Relaxed surfaces of BeZn3S4 (Pmn21)

Miller indices refer to the conventional cell with roughly a = 7.4 Å, b = 6.4 Å, c = 6.1 Å. A slab's termination, or an adsorbate's site, needn't be the most stable one. Unless it was free, the lattice is the bulk crystal's, which may come from another functional.

A (100) slab (4 Be, 16 S and 12 Zn atoms), relaxed in r2SCAN+rVV10 with the first 16 atoms held:
32
Lattice="6.0814 0 0 0 6.3979 0 0 0 26.986" pbc="T T F"
S 0.71 2.077 10.665
Zn 3.03 2.114 10.786
Zn 6.071 4.284 10.769
S 3.75 4.321 10.889
S 3.756 0.904 12.625
Zn 0 1.016 12.625
S 0.928 5.29 12.625
Be 3.045 5.313 12.625
S 3.75 4.321 14.361
Zn 3.03 2.114 14.464
Zn 6.071 4.284 14.481
S 0.71 2.077 14.585
Be 0.005 1.085 16.321
S 3.969 1.108 16.321
Zn 3.04 5.381 16.321
S 0.716 5.494 16.321
S 3.702 4.419 6.883
S 0.663 1.991 7.109
Zn 2.814 2.457 7.473
Zn 5.816 3.999 7.471
Be 0.017 1.104 8.88
S 3.962 1.109 8.91
Zn 3.049 5.369 8.884
S 0.712 5.49 8.909
S 0.721 2.08 18.041
Zn 0.042 4.301 18.238
Zn 3.054 2.084 18.252
S 3.766 4.319 18.282
Zn 5.872 0.674 19.606
Be 2.84 5.62 19.586
S 3.715 0.947 20.144
S 0.948 5.229 20.141

A (010) slab (4 Be, 16 S and 12 Zn atoms), relaxed in r2SCAN+rVV10:
32
Lattice="6.0814 0 0 0 7.3909 0 0 0 24.9287" pbc="T T F"
S 3.686 3.695 6.849
S 3.975 0 7.051
Zn 5.776 3.695 7.544
Be 5.841 0 7.659
S 0.748 1.737 8.142
Zn 3.128 1.853 8.082
Zn 3.128 5.538 8.082
S 0.748 5.654 8.142
Zn 0.023 1.842 10.394
S 3.786 1.959 10.361
S 3.786 5.431 10.361
Zn 0.023 5.549 10.394
Zn 3.098 0 11.42
S 0.977 3.695 11.371
Be 3.101 3.695 11.357
S 0.768 0 11.572
S 3.809 3.695 13.356
Zn 0.057 3.695 13.509
Be 0.06 0 13.572
S 4.018 0 13.558
Zn 3.064 1.854 14.535
Zn 3.064 5.537 14.535
S 0.745 1.736 14.568
S 0.745 5.655 14.568
Zn 0.088 1.843 16.847
S 3.789 1.958 16.787
S 3.789 5.433 16.787
Zn 0.088 5.548 16.847
Be 2.8 3.695 17.27
Zn 2.735 0 17.385
S 0.935 3.695 17.878
S 0.645 0 18.08

A (110) slab (6 Be, 24 S and 18 Zn atoms), relaxed in r2SCAN+rVV10 with the first 16 atoms held:
48
Lattice="6.0814 0 0 0 9.7754 0 0 0 27.7809" pbc="T T F"
Zn 3.03 2.787 11.807
S 0.71 2.672 11.859
Be 0.005 0.71 12.245
S 3.969 0.725 12.262
S 0.928 6.256 13.005
Be 3.045 6.271 13.023
S 3.75 4.31 13.408
Zn 6.071 4.195 13.46
S 0.71 0.047 14.131
Zn 3.03 9.755 14.237
S 3.756 7.573 14.526
Zn 0 7.647 14.611
Zn 3.04 3.522 15.493
S 0.716 3.596 15.578
Zn 6.071 1.414 15.867
S 3.75 1.346 15.974
S 0.633 8.267 6.948
S 3.958 6.237 7.319
Zn 2.796 8.138 7.452
Be 5.855 6.675 7.806
S 0.919 2.131 8.015
Zn 0.054 0.077 8.526
S 3.759 0.109 8.593
Be 2.777 1.899 8.651
S 0.691 5.614 9.309
Zn 3.033 5.558 9.302
Zn 0.023 3.377 9.704
S 3.753 3.369 9.676
Zn 3.03 9.073 10.707
S 0.704 9.198 10.717
Zn 6.07 7.015 11.045
S 3.743 6.898 11.119
Zn 3.036 6.962 16.636
S 0.704 6.886 16.701
Be 0 4.927 17.054
S 3.96 4.895 17.122
S 0.922 0.671 17.86
Be 3.057 0.743 17.919
S 3.74 8.509 18.24
Zn 6.071 8.383 18.379
Zn 5.801 2.229 18.986
S 0.727 4.269 18.959
Zn 3.086 4.087 19.174
S 3.685 1.899 19.525
Zn 2.779 7.349 19.98
Zn 5.789 5.856 20.277
S 0.665 7.861 20.513
S 3.682 5.51 20.898

A (120) slab (8 Be, 32 S and 24 Zn atoms), relaxed in r2SCAN+rVV10:
64
Lattice="6.0814 0 0 0 16.1069 0 0 0 25.4925" pbc="T T F"
S 3.728 1.185 6.85
S 0.693 3.529 7.2
Zn 5.831 1.515 7.507
Zn 2.81 3.026 7.709
S 3.738 7.691 7.76
S 0.98 9.826 7.942
Zn 5.893 7.954 8.309
Be 2.864 9.363 8.473
S 4.007 13.944 8.464
Zn 3.142 16.042 8.702
S 0.761 15.993 8.808
Be 5.875 14.205 9.046
Zn 0.041 4.254 9.28
S 3.788 4.168 9.434
Zn 3.085 6.401 9.557
S 0.75 6.424 9.735
S 3.788 10.529 9.899
Zn 0.058 10.592 9.908
S 0.75 12.817 10.202
Zn 3.096 12.755 10.173
Zn 0.032 0.882 10.836
S 3.787 0.96 10.76
S 0.969 2.978 11.009
Be 3.093 2.953 11.034
Be 0.047 7.213 11.573
S 4.007 7.226 11.55
S 0.747 9.218 11.729
Zn 3.075 9.335 11.78
S 3.785 13.464 12.307
Zn 0.024 13.57 12.301
Zn 3.095 15.689 12.517
S 0.764 15.747 12.64
S 3.805 3.751 12.852
Zn 0.054 3.809 12.975
Zn 3.064 5.928 13.191
S 0.745 6.034 13.186
Zn 0.034 10.163 13.712
S 3.787 10.281 13.764
S 0.966 12.272 13.942
Be 3.088 12.285 13.919
Be 0.052 0.438 14.459
S 4.01 0.413 14.483
S 0.747 2.431 14.733
Zn 3.073 2.51 14.657
Zn 0.055 6.743 15.319
S 3.79 6.682 15.29
Zn 3.099 8.907 15.585
S 0.748 8.97 15.594
S 3.791 13.074 15.757
Zn 0.044 13.097 15.935
S 0.748 15.33 16.058
Zn 3.082 15.244 16.212
Be 2.834 5.293 16.446
S 3.802 3.505 16.685
Zn 0.101 3.456 16.791
S 0.966 5.554 17.029
Be 5.904 10.136 17.02
Zn 2.852 11.545 17.183
S 4.021 9.672 17.55
S 0.698 11.808 17.732
Zn 5.851 0.365 17.784
Zn 2.79 1.876 17.985
S 3.734 15.969 18.293
S 0.687 2.207 18.642
